Relaxed surfaces of FeRh (P4/nmm)

Miller indices refer to the conventional cell with roughly a = 2.8 Å, c = 6.5 Å. A slab's termination, or an adsorbate's site, needn't be the most stable one. Unless it was free, the lattice is the bulk crystal's, which may come from another functional.

A (001) slab (6 Fe and 6 Rh atoms, net moment 25 μB), relaxed in r2SCAN:
12
Lattice="2.9165 0 0 0 2.9165 0 0 0 31.2169" pbc="T T F"
Rh 2.187 2.187 7.221
Fe 0.729 0.729 8.621
Fe 2.187 2.187 10.114
Rh 0.729 0.729 11.565
Rh 2.187 2.187 13.409
Fe 0.729 0.729 14.868
Fe 2.187 2.187 16.348
Rh 0.729 0.729 17.808
Rh 2.187 2.187 19.652
Fe 0.729 0.729 21.103
Fe 2.187 2.187 22.596
Rh 0.729 0.729 23.995
